Relaxed structures: Pm-3m PbTiO3(100) on Fd-3m Si(100)

5 cells of PbTiO3(100) on 5 of Si(100), with [021] along [01-3]; the film is strained by −2.3% and −2.3% in the plane and +5.0% along its normal. The learned potential PET-MAD placed the film on the substrate, for up to three pairs of terminations. DFT then relaxed up to 6 Å on each side of the interface, with the rest of the substrate held and the rest of the film rigid, and the same atoms of each slab alone.

The interface (10 H, 75 O, 25 Pb, 85 Si and 25 Ti atoms), relaxed in r2SCAN+rVV10:
220
Lattice="3.8403 7.6806 0 -7.6806 3.8403 0 0 0 57.6" pbc="T T F"
H -1.918 1.659 6.926
H -5.758 5.5 6.926
H -1.918 5.5 6.926
H 1.923 5.5 6.926
H -1.918 9.34 6.926
H -5.766 3.691 8.076
H -1.926 3.691 8.076
H -5.766 7.531 8.076
H -1.926 7.531 8.076
H 1.915 7.531 8.076
Si -1.92 2.223 8.3
Si -5.761 6.063 8.3
Si -1.92 6.063 8.3
Si 1.92 6.063 8.3
Si -1.92 9.904 8.3
Si -0.001 1.895 9.591
Si -3.842 5.736 9.591
Si -0.001 5.736 9.591
Si -3.842 9.576 9.591
Si -0.001 9.576 9.591
Si -3.84 3.818 10.947
Si 0 3.818 10.947
Si -3.84 7.658 10.947
Si 0 7.658 10.947
Si -3.84 11.498 10.947
Si -5.761 3.842 12.303
Si -1.921 3.842 12.303
Si 1.92 3.842 12.303
Si -1.921 7.683 12.303
Si 1.92 7.683 12.303
Si -1.92 1.92 13.658
Si -5.76 5.76 13.658
Si -1.92 5.76 13.658
Si 1.92 5.76 13.658
Si -1.92 9.601 13.658
Si -3.84 1.92 15.016
Si 0 1.92 15.016
Si -3.84 5.76 15.016
Si 0 5.76 15.016
Si -3.84 9.601 15.016
Si 0 0 16.373
Si -3.84 3.84 16.373
Si 0 3.84 16.373
Si -3.84 7.681 16.373
Si 0 7.681 16.373
Si -5.76 3.84 17.731
Si -1.92 3.84 17.731
Si 1.92 3.84 17.731
Si -1.92 7.681 17.731
Si 1.92 7.681 17.731
Si -1.92 1.92 19.089
Si -5.76 5.76 19.089
Si -1.92 5.76 19.089
Si 1.92 5.76 19.089
Si -1.92 9.601 19.089
Si -3.84 1.92 20.447
Si 0 1.92 20.447
Si -3.84 5.76 20.447
Si 0 5.76 20.447
Si -3.84 9.601 20.447
Si 0 0 21.804
Si -3.84 3.84 21.804
Si 0 3.84 21.804
Si -3.84 7.681 21.804
Si 0 7.681 21.804
Si -5.76 3.84 23.162
Si -1.92 3.84 23.162
Si 1.92 3.84 23.162
Si -1.92 7.681 23.162
Si 1.92 7.681 23.162
Si -1.92 1.92 24.52
Si -5.76 5.76 24.52
Si -1.92 5.76 24.52
Si 1.92 5.76 24.52
Si -1.92 9.601 24.52
Si 0.009 5.843 25.834
Si 0.007 1.825 25.87
Si -3.849 1.971 25.894
Si -3.859 5.711 25.888
Si -3.831 9.581 25.897
Si -0.006 3.853 26.998
Si -3.816 7.628 27.207
Si -3.939 3.845 27.336
Si 0.045 7.746 27.252
Si -3.815 11.446 27.351
Si 1.86 3.84 28.391
Si -1.866 3.882 28.404
Si -1.903 7.647 28.57
Si 1.925 7.71 28.722
Si -5.79 3.773 28.894
Si -1.114 5.691 29.645
Si -1.233 2.098 29.695
Si 1.259 5.649 29.684
Si -6.56 5.921 29.706
Si -2.002 9.351 30.164
O -3.326 8.948 31.107
O -0.835 8.743 31.2
O 1.21 2.514 31.339
O -1.48 2.69 31.285
O 1.531 5.314 31.317
O -1.301 5.657 31.339
Ti 0.019 4.044 31.809
O -3.973 6.208 31.792
Ti -2.517 7.163 31.848
O -4.067 3.506 31.872
O -6.927 3.784 31.901
Ti 3.061 6.608 32.021
O 1.772 7.904 31.968
Ti -3.113 1.846 32.059
Ti -5.312 4.799 32.13
O -0.023 4.084 33.537
O -2.26 7.347 33.583
O -3.146 1.847 33.839
O 3.061 6.25 33.76
O -5.389 4.95 33.909
Pb -0.391 1.409 34.318
Pb -2.741 4.498 34.317
Pb 0.389 6.839 34.275
Pb -4.994 7.565 34.31
Pb -1.96 9.876 34.299
O 1.116 2.601 35.916
O -1.549 2.974 35.889
O -4.232 3.368 35.941
O -6.948 3.737 35.917
O 1.505 5.261 35.898
O -1.167 5.661 35.873
O -3.843 6.057 35.908
O 1.897 7.944 35.876
O -0.785 8.343 35.912
O -3.468 8.718 35.92
Ti -3.096 1.822 36.281
Ti -0.025 4.128 36.306
Ti -5.401 4.897 36.279
Ti 3.048 6.407 36.29
Ti -2.308 7.194 36.306
O -3.089 1.815 38.081
O -0.017 4.119 38.081
O -5.394 4.887 38.081
O 3.055 6.423 38.081
O -2.321 7.191 38.081
Pb -0.414 1.44 38.465
Pb -2.718 4.512 38.465
Pb 0.354 6.816 38.465
Pb -5.022 7.584 38.465
Pb -1.95 9.889 38.465
O 1.13 2.584 40.109
O -1.552 2.963 40.106
O -4.247 3.352 40.109
O -6.929 3.731 40.106
O 1.52 5.267 40.106
O -1.174 5.656 40.109
O -3.856 6.035 40.106
O 1.898 7.96 40.109
O -0.784 8.339 40.106
O -3.479 8.728 40.109
Ti -3.097 1.82 40.422
Ti -0.025 4.124 40.422
Ti -5.401 4.892 40.422
Ti 3.047 6.428 40.422
Ti -2.329 7.196 40.422
O -3.089 1.815 42.209
O -0.017 4.119 42.209
O -5.394 4.887 42.209
O 3.055 6.423 42.209
O -2.321 7.191 42.209
Pb -0.414 1.44 42.592
Pb -2.718 4.512 42.592
Pb 0.354 6.816 42.592
Pb -5.022 7.584 42.592
Pb -1.95 9.889 42.592
O 1.13 2.584 44.237
O -1.552 2.963 44.234
O -4.247 3.352 44.237
O -6.929 3.731 44.234
O 1.52 5.267 44.234
O -1.174 5.656 44.237
O -3.856 6.035 44.234
O 1.898 7.96 44.237
O -0.784 8.339 44.234
O -3.479 8.728 44.237
Ti -3.097 1.82 44.55
Ti -0.025 4.124 44.55
Ti -5.401 4.892 44.55
Ti 3.047 6.428 44.55
Ti -2.329 7.196 44.55
O -3.082 1.792 46.379
O -0.009 4.096 46.379
O -5.386 4.864 46.379
O 3.063 6.4 46.379
O -2.313 7.168 46.379
Pb -0.451 1.512 46.659
Pb -2.755 4.585 46.659
Pb 0.317 6.889 46.659
Pb -5.059 7.657 46.659
Pb -1.987 9.961 46.659
O 1.133 2.577 48.353
O -1.51 2.908 48.434
O -4.244 3.345 48.353
O -6.886 3.675 48.434
O 1.562 5.212 48.434
O -1.171 5.649 48.353
O -3.814 5.98 48.434
O 1.901 7.953 48.353
O -0.742 8.284 48.434
O -3.476 8.721 48.353
Ti -3.138 1.876 48.597
Ti -0.066 4.18 48.597
Ti -5.442 4.948 48.597
Ti 3.007 6.484 48.597
Ti -2.37 7.252 48.597
O -3.043 1.748 50.465
O 0.029 4.052 50.465
O -5.348 4.82 50.465
O 3.101 6.356 50.465
O -2.275 7.124 50.465
Pb -0.686 1.819 50.726
Pb -2.99 4.892 50.726
Pb 0.082 7.196 50.726
Pb -5.294 7.964 50.726
Pb -2.222 10.268 50.726

The strained slab of Pm-3m PbTiO3(100) alone (75 O, 25 Pb and 25 Ti atoms), relaxed in r2SCAN+rVV10:
125
Lattice="3.8403 7.6806 0 -7.6806 3.8403 0 0 0 32" pbc="T T F"
O 1.136 2.572 6.613
O -1.551 2.955 6.613
O -4.241 3.339 6.613
O -6.927 3.723 6.613
O 1.521 5.259 6.612
O -1.169 5.644 6.613
O -3.854 6.027 6.613
O 1.903 7.948 6.613
O -0.783 8.33 6.614
O -3.473 8.716 6.614
Ti -3.088 1.809 6.862
Ti -0.016 4.113 6.862
Ti -5.392 4.881 6.862
Ti 3.056 6.418 6.862
Ti -2.321 7.185 6.862
O -3.086 1.807 8.679
O -0.014 4.112 8.679
O -5.39 4.879 8.679
O 3.057 6.416 8.679
O -2.318 7.183 8.68
Pb -0.404 1.43 8.91
Pb -2.709 4.503 8.91
Pb 0.364 6.807 8.908
Pb -5.013 7.575 8.91
Pb -1.941 9.879 8.909
O 1.136 2.578 10.681
O -1.549 2.959 10.681
O -4.24 3.345 10.681
O -6.925 3.727 10.681
O 1.523 5.264 10.681
O -1.167 5.65 10.681
O -3.853 6.031 10.681
O 1.905 7.954 10.681
O -0.781 8.335 10.681
O -3.472 8.722 10.681
Ti -3.09 1.811 10.919
Ti -0.018 4.115 10.919
Ti -5.394 4.883 10.919
Ti 3.054 6.419 10.919
Ti -2.322 7.187 10.919
O -3.086 1.813 12.753
O -0.013 4.117 12.753
O -5.39 4.886 12.753
O 3.059 6.422 12.753
O -2.318 7.19 12.753
Pb -0.41 1.438 13.136
Pb -2.714 4.511 13.136
Pb 0.358 6.815 13.136
Pb -5.018 7.583 13.136
Pb -1.946 9.887 13.136
O 1.134 2.582 14.781
O -1.549 2.961 14.778
O -4.243 3.35 14.781
O -6.925 3.729 14.778
O 1.524 5.265 14.778
O -1.171 5.654 14.781
O -3.853 6.033 14.778
O 1.902 7.959 14.781
O -0.781 8.338 14.778
O -3.475 8.727 14.781
Ti -3.093 1.818 15.094
Ti -0.021 4.122 15.094
Ti -5.398 4.89 15.094
Ti 3.051 6.426 15.094
Ti -2.325 7.195 15.094
O -3.086 1.813 16.881
O -0.013 4.117 16.881
O -5.39 4.886 16.881
O 3.059 6.422 16.881
O -2.318 7.19 16.881
Pb -0.41 1.438 17.264
Pb -2.714 4.511 17.264
Pb 0.358 6.815 17.264
Pb -5.018 7.583 17.264
Pb -1.946 9.887 17.264
O 1.134 2.582 18.909
O -1.549 2.961 18.906
O -4.243 3.35 18.909
O -6.925 3.729 18.906
O 1.524 5.265 18.906
O -1.171 5.654 18.909
O -3.853 6.033 18.906
O 1.902 7.959 18.909
O -0.781 8.338 18.906
O -3.475 8.727 18.909
Ti -3.093 1.818 19.221
Ti -0.021 4.122 19.221
Ti -5.398 4.89 19.221
Ti 3.051 6.426 19.221
Ti -2.325 7.195 19.221
O -3.078 1.79 21.05
O -0.006 4.094 21.05
O -5.382 4.862 21.05
O 3.067 6.398 21.05
O -2.31 7.166 21.05
Pb -0.448 1.511 21.331
Pb -2.752 4.583 21.331
Pb 0.321 6.887 21.331
Pb -5.056 7.655 21.331
Pb -1.984 9.959 21.331
O 1.137 2.575 23.025
O -4.24 3.343 23.025
O -1.168 5.647 23.025
O 1.905 7.952 23.025
O -3.472 8.72 23.025
O -1.506 2.906 23.105
O -6.882 3.674 23.105
O 1.566 5.21 23.105
O -3.81 5.978 23.105
O -0.738 8.282 23.105
Ti -3.134 1.874 23.269
Ti -0.062 4.178 23.269
Ti -5.438 4.947 23.269
Ti 3.01 6.483 23.269
Ti -2.366 7.251 23.269
O -3.04 1.746 25.137
O 0.033 4.051 25.137
O -5.344 4.819 25.137
O 3.105 6.355 25.137
O -2.272 7.123 25.137
Pb -0.682 1.818 25.398
Pb -2.986 4.89 25.398
Pb 0.086 7.194 25.398
Pb -5.29 7.962 25.398
Pb -2.218 10.267 25.398

The interface (10 H, 75 O, 25 Pb, 85 Si and 25 Ti atoms), relaxed in r2SCAN+rVV10:
220
Lattice="3.8403 7.6806 0 -7.6806 3.8403 0 0 0 57.6" pbc="T T F"
H -1.918 1.659 6.914
H -5.758 5.5 6.914
H -1.918 5.5 6.914
H 1.923 5.5 6.914
H -1.918 9.34 6.914
H -5.766 3.691 8.064
H -1.926 3.691 8.064
H -5.766 7.531 8.064
H -1.926 7.531 8.064
H 1.915 7.531 8.064
Si -1.92 2.223 8.288
Si -5.761 6.063 8.288
Si -1.92 6.063 8.288
Si 1.92 6.063 8.288
Si -1.92 9.904 8.288
Si -0.001 1.895 9.579
Si -3.842 5.736 9.579
Si -0.001 5.736 9.579
Si -3.842 9.576 9.579
Si -0.001 9.576 9.579
Si -3.84 3.818 10.935
Si 0 3.818 10.935
Si -3.84 7.658 10.935
Si 0 7.658 10.935
Si -3.84 11.498 10.935
Si -5.761 3.842 12.291
Si -1.921 3.842 12.291
Si 1.92 3.842 12.291
Si -1.921 7.683 12.291
Si 1.92 7.683 12.291
Si -1.92 1.92 13.646
Si -5.76 5.76 13.646
Si -1.92 5.76 13.646
Si 1.92 5.76 13.646
Si -1.92 9.601 13.646
Si -3.84 1.92 15.004
Si 0 1.92 15.004
Si -3.84 5.76 15.004
Si 0 5.76 15.004
Si -3.84 9.601 15.004
Si 0 0 16.362
Si -3.84 3.84 16.362
Si 0 3.84 16.362
Si -3.84 7.681 16.362
Si 0 7.681 16.362
Si -5.76 3.84 17.719
Si -1.92 3.84 17.719
Si 1.92 3.84 17.719
Si -1.92 7.681 17.719
Si 1.92 7.681 17.719
Si -1.92 1.92 19.077
Si -5.76 5.76 19.077
Si -1.92 5.76 19.077
Si 1.92 5.76 19.077
Si -1.92 9.601 19.077
Si -3.84 1.92 20.435
Si 0 1.92 20.435
Si -3.84 5.76 20.435
Si 0 5.76 20.435
Si -3.84 9.601 20.435
Si 0 0 21.793
Si -3.84 3.84 21.793
Si 0 3.84 21.793
Si -3.84 7.681 21.793
Si 0 7.681 21.793
Si -5.76 3.84 23.15
Si -1.92 3.84 23.15
Si 1.92 3.84 23.15
Si -1.92 7.681 23.15
Si 1.92 7.681 23.15
Si -1.92 1.92 24.508
Si -5.76 5.76 24.508
Si -1.92 5.76 24.508
Si 1.92 5.76 24.508
Si -1.92 9.601 24.508
Si -3.847 5.734 25.832
Si -0.009 2.033 25.868
Si 0.002 5.711 25.912
Si 0.024 9.549 25.864
Si -3.857 9.638 25.86
Si 0.003 0.112 27.148
Si -3.922 7.668 27.141
Si -3.783 3.797 27.174
Si 0.013 7.636 27.252
Si 0.029 3.857 27.413
Si -5.734 3.851 28.433
Si -2.007 7.708 28.45
Si 1.983 7.626 28.594
Si -1.972 3.954 28.738
Si -5.665 7.646 28.77
Si -2.517 9.641 29.609
Si -2.346 1.878 29.788
Si -5.064 5.572 29.866
Si 2.822 5.805 29.876
Si -2.641 5.988 29.889
O -2.932 1.734 31.266
O -5.508 5.168 31.409
O -2.159 6.354 31.421
O 2.61 5.975 31.499
Pb -0.087 1.306 32.33
Pb 0.427 6.398 32.294
O 0.061 3.952 32.364
Pb -1.676 9.612 32.375
Pb -2.411 4.192 32.463
Pb -4.932 7.399 32.451
O -6.74 3.521 33.801
O -3.279 8.525 33.939
O 2.068 7.717 34.033
O -3.754 5.819 34.098
O -6.398 6.137 34.098
O -1.428 2.66 34.203
O -4.077 3.085 34.19
O 1.703 5.073 34.171
O -1.128 5.417 34.216
O -0.624 8.048 34.156
Ti 0.124 3.862 34.337
Ti -4.47 10.073 34.42
Ti -5.193 4.629 34.494
Ti -2.185 6.971 34.528
Ti -2.93 1.513 34.551
O -4.397 10.066 36.191
O -2.922 1.53 36.316
O 0.137 3.881 36.253
O -5.29 4.642 36.26
O -2.213 6.99 36.295
Pb -0.24 1.258 36.669
Pb -2.472 4.259 36.658
Pb 0.524 6.503 36.661
Pb -4.914 7.343 36.677
Pb -1.778 9.646 36.72
O -1.399 2.732 38.342
O -4.092 3.11 38.34
O -6.775 3.5 38.342
O 1.674 5.036 38.342
O -1.02 5.414 38.34
O -3.703 5.804 38.342
O -6.396 6.182 38.34
O 2.053 7.718 38.34
O -0.631 8.108 38.342
O -3.324 8.486 38.34
Ti -2.931 1.582 38.655
Ti 0.141 3.887 38.655
Ti -5.235 4.655 38.655
Ti -2.163 6.959 38.655
Ti -4.467 10.031 38.655
O -2.936 1.575 40.443
O 0.137 3.879 40.443
O -5.24 4.647 40.443
O -2.168 6.951 40.443
O -4.472 10.023 40.443
Pb -0.238 1.203 40.826
Pb -2.543 4.275 40.826
Pb 0.53 6.58 40.826
Pb -4.847 7.348 40.826
Pb -1.775 9.652 40.826
O -1.399 2.732 42.47
O -4.092 3.11 42.468
O -6.775 3.5 42.47
O 1.674 5.036 42.47
O -1.02 5.414 42.468
O -3.703 5.804 42.47
O -6.396 6.182 42.468
O 2.053 7.718 42.468
O -0.631 8.108 42.47
O -3.324 8.486 42.468
Ti -2.931 1.582 42.783
Ti 0.141 3.887 42.783
Ti -5.235 4.655 42.783
Ti -2.163 6.959 42.783
Ti -4.467 10.031 42.783
O -2.936 1.575 44.57
O 0.137 3.879 44.57
O -5.24 4.647 44.57
O -2.168 6.951 44.57
O -4.472 10.023 44.57
Pb -0.238 1.203 44.953
Pb -2.543 4.275 44.953
Pb 0.53 6.58 44.953
Pb -4.847 7.348 44.953
Pb -1.775 9.652 44.953
O -1.396 2.731 46.622
O -4.087 3.115 46.618
O -6.773 3.499 46.622
O 1.676 5.035 46.622
O -1.015 5.42 46.618
O -3.7 5.803 46.622
O -6.391 6.188 46.618
O 2.057 7.724 46.618
O -0.628 8.107 46.622
O -3.319 8.492 46.618
Ti -2.934 1.583 46.754
Ti 0.138 3.887 46.754
Ti -5.238 4.655 46.754
Ti -2.166 6.959 46.754
Ti -4.47 10.031 46.754
O -2.934 1.578 48.707
O 0.139 3.883 48.707
O -5.238 4.651 48.707
O -2.166 6.955 48.707
O -4.47 10.027 48.707
Pb -0.245 1.202 48.93
Pb -2.549 4.274 48.93
Pb 0.523 6.579 48.93
Pb -4.853 7.347 48.93
Pb -1.781 9.651 48.93
Ti -2.935 1.587 50.59
Ti 0.137 3.891 50.59
Ti -5.239 4.659 50.59
Ti -2.167 6.963 50.59
Ti -4.471 10.036 50.59
O -1.393 2.73 50.716
O -4.08 3.117 50.712
O -6.769 3.498 50.716
O 1.679 5.034 50.716
O -1.008 5.421 50.712
O -3.697 5.802 50.716
O -6.384 6.189 50.712
O 2.064 7.725 50.712
O -0.625 8.106 50.716
O -3.312 8.493 50.712

The strained slab of Pm-3m PbTiO3(100) alone (75 O, 25 Pb and 25 Ti atoms), relaxed in r2SCAN+rVV10:
125
Lattice="3.8403 7.6806 0 -7.6806 3.8403 0 0 0 32" pbc="T T F"
O -5.502 4.21 6.777
O 0.213 4.582 6.832
O 2.666 6.313 6.83
O -1.581 6.878 6.847
Pb -0.092 0.958 6.86
Pb -2.194 4.625 6.881
Pb -5.094 7.715 6.909
O 0.656 8.867 6.87
Pb -1.507 9.596 7.014
Pb 0.566 6.72 7.15
O -6.45 6.205 8.367
O -3.739 5.843 8.464
O -3.309 8.587 8.456
O -1.401 2.653 8.586
O -4.203 3.035 8.736
O -7.061 3.679 8.779
Ti -5.221 4.725 8.754
O 1.765 4.83 8.942
Ti -2.913 1.646 9.013
Ti 0.124 3.877 8.986
O -1.138 5.347 8.966
Ti -2.185 7.02 8.995
O 1.713 7.518 8.95
O -0.756 8.167 9.049
Ti -4.495 10.047 9.023
O -5.297 4.721 10.64
O -2.918 1.655 10.85
O 0.099 3.75 10.799
O -2.369 6.968 10.812
O -4.459 9.997 10.85
Pb -0.18 1.203 11.097
Pb -2.551 4.332 11.115
Pb 0.544 6.664 11.103
Pb -4.885 7.369 11.127
Pb -1.743 9.711 11.086
O -4.122 3.128 12.848
O -1.049 5.432 12.848
O -6.426 6.2 12.848
O 2.023 7.736 12.848
O -3.354 8.504 12.848
O -1.428 2.75 12.851
O -6.805 3.518 12.851
O 1.644 5.054 12.851
O -3.732 5.822 12.851
O -0.66 8.126 12.851
Ti -2.96 1.6 13.164
Ti 0.112 3.905 13.164
Ti -5.265 4.673 13.164
Ti -2.192 6.977 13.164
Ti -4.497 10.049 13.164
O -2.965 1.592 14.951
O 0.107 3.897 14.951
O -5.27 4.665 14.951
O -2.197 6.969 14.951
O -4.501 10.041 14.951
Pb -0.268 1.221 15.334
Pb -2.572 4.293 15.334
Pb 0.5 6.598 15.334
Pb -4.876 7.366 15.334
Pb -1.804 9.67 15.334
O -1.428 2.75 16.978
O -4.122 3.128 16.976
O -6.805 3.518 16.978
O 1.644 5.054 16.978
O -1.049 5.432 16.976
O -3.732 5.822 16.978
O -6.426 6.2 16.976
O 2.023 7.736 16.976
O -0.66 8.126 16.978
O -3.354 8.504 16.976
Ti -2.96 1.6 17.291
Ti 0.112 3.905 17.291
Ti -5.265 4.673 17.291
Ti -2.192 6.977 17.291
Ti -4.497 10.049 17.291
O -2.965 1.592 19.078
O 0.107 3.897 19.078
O -5.27 4.665 19.078
O -2.197 6.969 19.078
O -4.501 10.041 19.078
Pb -0.268 1.221 19.462
Pb -2.572 4.293 19.462
Pb 0.5 6.598 19.462
Pb -4.876 7.366 19.462
Pb -1.804 9.67 19.462
O -1.426 2.749 21.13
O -4.117 3.134 21.127
O -6.802 3.517 21.13
O 1.646 5.053 21.13
O -1.044 5.438 21.127
O -3.73 5.821 21.13
O -6.421 6.206 21.127
O 2.028 7.742 21.127
O -0.658 8.126 21.13
O -3.349 8.51 21.127
Ti -2.964 1.601 21.262
Ti 0.108 3.905 21.262
Ti -5.268 4.673 21.262
Ti -2.196 6.977 21.262
Ti -4.5 10.049 21.262
O -2.963 1.596 23.216
O 0.109 3.901 23.216
O -5.268 4.669 23.216
O -2.195 6.973 23.216
O -4.499 10.045 23.216
Pb -0.275 1.22 23.438
Pb -2.579 4.292 23.438
Pb 0.493 6.597 23.438
Pb -4.883 7.365 23.438
Pb -1.811 9.669 23.438
Ti -2.965 1.605 25.098
Ti 0.107 3.909 25.098
Ti -5.269 4.677 25.098
Ti -2.197 6.981 25.098
Ti -4.501 10.053 25.098
O -1.422 2.748 25.224
O -4.11 3.135 25.22
O -6.799 3.516 25.224
O 1.65 5.052 25.224
O -1.038 5.439 25.22
O -3.727 5.82 25.224
O -6.414 6.207 25.22
O 2.034 7.743 25.22
O -0.654 8.124 25.224
O -3.342 8.511 25.22
